Relaxed structures from a DFT study of amorphous HfAl; melt-quenched

They can include metastable forms, forms that only their symmetry keeps from distorting, and reference structures, such as a clean host or a free molecule. Many lattices were held, and may come from another functional. Learned potentials proposed many of the starting structures, and made any amorphous part.

A cell of the glass (70 Al and 70 Hf atoms), relaxed in PBEsol with its volume free:
140
Lattice="13.8238 0 0 0 13.8238 0 0 0 13.8238" pbc="T T T"
Hf 1.325 12.529 0.536
Hf 6.75 7.601 0.866
Hf 13.16 6.158 0.978
Al 13.63 1.083 1.101
Hf 9.114 2.229 1.087
Hf 9.899 7.125 1.549
Al 2.495 10.107 1.451
Al 2.172 1.552 1.618
Hf 13.442 9.417 1.581
Hf 6.428 13.183 1.602
Al 5.101 10.384 1.697
Hf 12.342 12.295 1.787
Al 4.716 1.51 1.918
Al 1.721 4.804 1.905
Hf 4.48 5.858 1.867
Al 1.978 7.477 1.853
Al 11.588 3.964 1.965
Al 10.644 9.97 1.959
Hf 9.486 12.771 2.078
Hf 7.767 10.015 2.432
Al 11.516 1.18 2.487
Al 9.04 4.588 2.452
Hf 6.47 3.462 2.58
Hf 3.463 12.776 2.622
Al 0.978 11.279 3.195
Al 11.979 7.903 3.309
Hf 3.556 3.542 3.416
Hf 0.16 2.931 3.453
Hf 7.575 6.733 3.499
Al 8.145 1.322 3.624
Hf 4.995 8.327 3.598
Hf 0.231 0.005 3.677
Hf 13.404 5.658 4.005
Al 5.512 11.436 3.987
Al 9.594 8.498 4.24
Al 7.704 12.711 4.23
Al 2.683 1.196 4.303
Hf 0.762 8.562 4.334
Hf 12.363 10.627 4.327
Al 9.593 11.064 4.345
Hf 5.431 0.641 4.381
Hf 10.421 2.919 4.374
Hf 2.717 6.275 4.42
Al 5.359 5.411 4.513
Al 3.19 10.319 4.502
Hf 10.354 5.793 4.619
Hf 10.435 13.717 4.857
Al 7.915 4.129 5.122
Al 12.649 1.608 5.546
Hf 7.138 9.844 5.594
Al 3.43 12.834 5.608
Al 1.657 3.878 5.827
Hf 4.862 2.932 5.981
Al 12.874 12.932 6.036
Hf 12.021 7.812 6.094
Hf 1.195 11.056 6.228
Al 6.096 12.566 6.335
Hf 8.351 7.102 6.534
Al 5.498 7.693 6.451
Hf 7.694 1.219 6.648
Hf 12.561 4.206 6.555
Al 0.785 6.294 6.567
Hf 2.724 8.379 6.555
Al 9.725 9.612 6.669
Al 8.672 12.142 6.69
Hf 1.412 1.086 6.751
Al 6.365 5.139 6.871
Al 10.494 2.133 6.996
Hf 3.62 5.527 7.303
Al 12.183 10.712 7.288
Hf 4.542 10.513 7.505
Al 10.58 5.933 7.666
Al 0.162 8.82 7.782
Hf 4.796 0.619 7.99
Hf 8.616 4.035 8.052
Al 2.648 12.658 8.111
Hf 10.816 13.209 8.134
Al 12.934 1.759 8.336
Al 3.23 2.928 8.352
Hf 7.152 9.154 8.606
Hf 13.78 12.694 8.62
Al 5.73 3.365 8.776
Hf 0.808 4.132 8.764
Al 12.892 6.335 8.755
Hf 11.129 8.611 8.809
Al 4.384 7.971 8.991
Al 9.359 10.897 9.03
Hf 6.777 12.255 8.961
Al 1.732 6.929 9.106
Al 6.443 6.011 9.236
Al 9.599 1.649 9.305
Hf 2.085 10.132 9.288
Al 8.83 7.036 9.417
Hf 1.656 1.083 9.684
Al 7.055 1.246 9.776
Hf 11.345 3.923 9.771
Hf 3.885 5.361 10.429
Hf 11.827 11.278 10.384
Hf 11.926 0.429 10.678
Hf 13.527 8.75 10.661
Hf 4.807 10.263 10.745
Al 11.075 6.627 10.833
Hf 9.126 13.108 10.779
Hf 3.439 12.828 10.884
Hf 4.356 1.813 10.995
Al 13.493 2.74 11.016
Al 8.751 4.922 10.962
Al 9.742 9.16 11.135
Al 7.577 10.684 11.123
Al 2.824 7.947 11.213
Al 0.613 12.469 11.257
Al 2.074 3.541 11.403
Al 6.275 3.862 11.423
Hf 6.541 7.826 11.423
Hf 13.616 5.664 11.522
Hf 8.906 2.344 11.919
Hf 6.284 13.205 11.881
Hf 2.152 10.348 12.284
Hf 1.41 1.086 12.567
Al 8.932 6.941 12.68
Al 5.189 5.843 12.967
Al 13.347 10.661 12.956
Hf 10.752 4.957 13.148
Hf 11.65 8.183 13.112
Al 12.732 13.314 13.07
Hf 11.766 2.297 13.191
Hf 2.347 5.82 13.179
Al 0.738 8.038 13.184
Hf 10.709 11.217 13.161
Al 10.091 0.084 13.328
Al 6.289 10.09 13.277
Al 4.048 0.442 13.501
Al 4.194 11.712 13.527
Al 6.437 1.922 13.593
Al 8.139 12.036 13.558
Al 0.485 3.644 13.683
Hf 4.073 8.366 13.694
Al 8.81 9.278 13.686
Hf 3.881 3.388 13.78
Hf 7.669 4.652 13.804

A cell of the glass (70 Al and 70 Hf atoms), relaxed in PBEsol with its volume free:
140
Lattice="13.8289 0 0 0 13.8289 0 0 0 13.8289" pbc="T T T"
Hf 2.193 1.679 0.067
Hf 10.334 1.605 0.15
Al 5.662 5.54 0.312
Hf 1.711 12.527 0.314
Hf 5.237 2.411 0.525
Al 9.036 8.391 0.514
Hf 13.005 1.368 0.555
Al 9.815 5.806 0.627
Hf 6.522 13.56 0.557
Hf 13.546 10.195 0.716
Hf 7.722 10.891 0.922
Al 4.697 11.343 0.967
Al 10.529 12.881 1.187
Hf 7.961 3.825 1.29
Hf 0.365 3.768 1.376
Al 12.257 5.859 1.393
Hf 0.554 7.625 1.835
Al 13.164 12.704 1.941
Hf 7.378 6.872 2.035
Al 11.495 8.44 2.069
Hf 3.935 13.802 2.246
Hf 8.527 1.066 2.317
Al 2.283 5.458 2.333
Al 1.162 0.814 2.478
Hf 11.219 3.491 2.456
Hf 3.189 2.77 2.62
Al 5.913 9.521 2.577
Hf 4.471 7.137 2.689
Hf 2.889 9.604 2.653
Al 5.612 4.529 2.769
Al 11.44 11.029 2.99
Al 1.79 12.092 3.118
Al 9.01 12.214 3.136
Al 6.483 12.931 3.218
Hf 11.223 0.6 3.405
Hf 10.146 6.195 3.532
Hf 8.773 9.174 3.556
Al 0.188 9.879 3.585
Hf 5.916 1.841 3.674
Hf 13.524 5.427 3.807
Hf 8.475 3.56 4.216
Al 4.382 11.461 4.238
Al 2.036 7.085 4.322
Hf 13.709 2.385 4.526
Al 13.763 13.415 4.582
Hf 11.473 8.916 4.845
Hf 7.412 6.58 4.906
Hf 2.528 0.71 4.951
Hf 2.83 4.174 4.98
Al 7.135 11.218 4.989
Al 5.936 8.851 5.059
Al 5.927 4.193 5.267
Al 10.001 11.304 5.349
Hf 8.645 0.154 5.362
Hf 11.248 3.828 5.415
Al 4.582 6.408 5.466
Al 3.354 8.888 5.574
Al 12.884 11.187 5.606
Hf 1.998 11.459 5.85
Hf 5.583 13.43 5.899
Al 12.383 6.641 5.978
Al 11.435 0.629 6.213
Al 4.458 2.172 6.231
Hf 0.546 8.656 6.151
Al 9.879 7.029 6.319
Al 0.149 4.546 6.38
Al 7.128 2.288 6.456
Hf 8.312 9.296 6.638
Hf 4.864 10.751 7.129
Hf 8.138 4.975 7.191
Hf 2.348 6.097 7.158
Al 7.577 11.977 7.45
Hf 0.269 13.596 7.394
Hf 2.033 2.589 7.522
Al 12.783 2.564 7.453
Al 3.187 13.653 7.558
Hf 4.877 4.568 7.738
Hf 5.708 7.823 7.657
Hf 11.262 11.833 7.773
Hf 9.78 2.636 7.859
Hf 11.582 8.634 8.013
Al 13.748 10.689 7.974
Hf 11.309 5.266 8.107
Al 2.704 8.774 8.166
Al 9.402 13.744 8.208
Al 13.795 6.925 8.3
Al 6.942 0.56 8.409
Hf 8.46 7.563 8.897
Al 11.689 0.675 8.98
Al 4.587 1.937 9.049
Al 0.314 4.446 9.076
Hf 2.328 11.4 9.092
Al 7.202 3.09 9.175
Al 6.797 10.075 9.244
Al 9.513 10.168 9.195
Al 3.934 6.696 9.308
Hf 5.039 12.56 9.42
Al 0.283 1.586 9.623
Al 6.591 5.72 9.725
Al 2.948 4.113 9.756
Al 0.563 8.973 9.883
Al 11.778 3.389 10.145
Hf 9.348 4.899 10.072
Hf 13.387 12.555 10.057
Al 7.857 12.49 10.229
Hf 2.662 0.346 10.389
Al 10.549 12.479 10.488
Hf 9.249 1.542 10.71
Hf 12.596 6.279 10.714
Hf 1.678 6.375 10.783
Al 10.258 7.705 10.818
Al 6.175 8.163 10.886
Hf 3.348 8.87 11.055
Hf 11.919 10.013 11.1
Hf 6.131 0.745 11.236
Al 11.99 1.268 11.684
Al 3.331 11.661 11.666
Al 3.843 2.606 11.787
Hf 0.845 3.432 11.787
Hf 6.49 3.772 11.822
Hf 4.439 5.81 11.753
Hf 8.566 9.77 11.843
Al 0.827 10.916 11.899
Al 0.547 0.412 12.112
Hf 6.144 11.429 12.219
Hf 7.937 6.489 12.367
Al 0.501 8.327 12.505
Al 9.133 3.867 12.587
Hf 8.905 12.896 12.768
Hf 12.299 12.516 12.882
Hf 11.837 4.091 13.001
Al 4.135 13.685 13.067
Al 7.786 1.759 13.173
Al 0.219 5.845 13.23
Hf 11.604 7.729 13.202
Hf 5.579 8.525 13.714
Al 2.669 9.858 13.667
Al 3.005 4.279 13.805
Hf 2.854 7.101 13.766
Al 10.616 10.425 13.826

A cell of the glass (70 Al and 70 Hf atoms), relaxed in PBEsol with its volume free:
140
Lattice="13.83 0 0 0 13.83 0 0 0 13.83" pbc="T T T"
Al 9.178 1.75 0.134
Hf 4.565 6.327 0.111
Hf 0.422 11.855 0.081
Al 9.324 6.636 0.176
Al 1.911 5.042 0.301
Al 4.572 9.292 0.268
Al 13.308 4.08 0.425
Al 9.377 11.698 0.362
Hf 13.301 0.998 0.488
Al 7.261 5.061 0.791
Hf 6.896 7.996 1.313
Hf 10.11 4.034 1.518
Hf 9.936 9.122 1.6
Hf 4.596 1.03 1.656
Al 5.226 3.765 1.662
Hf 11.956 6.51 1.681
Hf 1.477 7.667 1.674
Al 12.75 9.38 1.654
Al 2.584 10.345 1.686
Hf 7.558 13.522 1.677
Al 7.478 10.629 1.811
Hf 11.916 12.198 1.771
Hf 1.705 2.595 1.868
Hf 4.996 11.809 1.899
Al 2.242 13.082 1.927
Hf 10.579 0.885 2.409
Al 3.284 5.18 2.566
Al 4.203 7.769 2.636
Al 12.517 2.884 2.66
Hf 7.625 2.523 2.766
Al 8.911 6.452 2.778
Hf 0.413 5.071 3.043
Al 9.49 11.761 3.084
Hf 0.503 11.099 3.3
Hf 13.759 0.289 3.477
Hf 6.209 5.727 3.473
Al 2.832 1.069 3.865
Al 5.384 9.761 3.855
Al 5.961 0.296 3.95
Hf 8.228 9.108 3.969
Al 10.642 7.681 4.13
Al 6.992 11.746 4.142
Hf 13.401 7.67 4.194
Hf 11.571 10.288 4.202
Hf 5.027 2.992 4.288
Al 2.217 6.861 4.33
Al 8.585 0.255 4.429
Hf 3.364 12.294 4.435
Al 2.248 3.487 4.499
Hf 2.606 9.51 4.463
Hf 11.662 5.038 4.655
Al 8.642 4.368 4.777
Al 11.426 13.167 4.784
Hf 13.488 2.717 5.253
Hf 10.475 2.21 5.38
Al 3.885 5.278 5.464
Al 8.053 7.008 5.684
Hf 5.011 7.73 5.687
Al 9.272 11.176 5.7
Al 0.005 9.779 5.854
Al 4.481 0.762 5.981
Hf 0.673 12.395 6.038
Al 1.735 1.045 6.248
Hf 0.865 5.131 6.207
Hf 7.008 1.907 6.319
Al 4.549 10.534 6.301
Hf 6.382 4.822 6.508
Hf 10.634 8.774 6.693
Hf 7.128 9.625 6.708
Hf 6.618 12.814 6.673
Al 12.651 6.758 6.942
Al 9.672 13.56 6.892
Hf 3.457 3.111 7.045
Al 1.813 7.758 6.968
Al 9.966 5.925 7.206
Hf 11.679 11.478 7.188
Hf 12.709 0.604 7.275
Al 3.445 12.738 7.304
Al 8.845 3.583 7.628
Hf 12.042 3.949 7.624
Hf 2.164 10.473 8.036
Al 6.439 7.202 8.069
Al 0.669 2.915 8.241
Hf 3.887 5.766 8.382
Al 4.459 8.749 8.394
Hf 13.364 9.143 8.43
Al 10.49 1.73 8.45
Hf 8.708 11.176 8.509
Hf 5.03 0.747 8.726
Al 8.917 7.973 8.681
Al 5.541 11.168 8.709
Al 7.971 0.429 8.793
Al 5.648 3.505 8.829
Al 13.767 12.293 8.888
Hf 1.891 0.578 9.01
Hf 0.802 5.75 9.096
Hf 11.62 6.64 9.618
Hf 7.625 5.406 9.693
Hf 10.792 12.943 9.665
Al 3.026 3.242 9.796
Hf 2.105 8.094 9.908
Al 10.311 3.987 10.035
Hf 10.786 9.685 10.08
Al 3.533 12.45 10.157
Hf 12.859 1.288 10.315
Hf 7.144 9.284 10.389
Al 12.894 4.157 10.554
Al 4.996 7.111 10.639
Al 6.707 1.96 10.739
Hf 6.371 12.808 10.756
Al 13.232 8.553 10.979
Hf 9.398 1.455 11.061
Hf 4.35 9.905 11.086
Hf 1.378 10.722 11.062
Al 9.367 7.108 11.21
Al 2.795 5.544 11.322
Al 8.991 11.545 11.377
Al 12.994 12.436 11.364
Hf 4.067 1.16 11.523
Hf 5.449 4.36 11.574
Al 1.389 13.685 11.677
Hf 1.135 2.909 12.118
Hf 8.634 4.192 12.278
Hf 0.189 6.254 12.312
Al 6.97 6.8 12.341
Hf 11.468 2.654 12.651
Al 11.297 5.362 12.681
Al 2.607 8.202 12.703
Al 8.897 9.181 12.782
Al 8.059 13.564 12.781
Hf 11.657 10.663 12.914
Hf 11 13.565 12.875
Hf 11.517 8.007 12.992
Hf 6.657 10.891 13.054
Hf 3.369 11.853 13.114
Al 0.295 9.09 13.312
Al 5.557 13.457 13.397
Hf 6.517 2.291 13.501
Al 3.705 3.166 13.513
Al 2.37 0.801 13.729
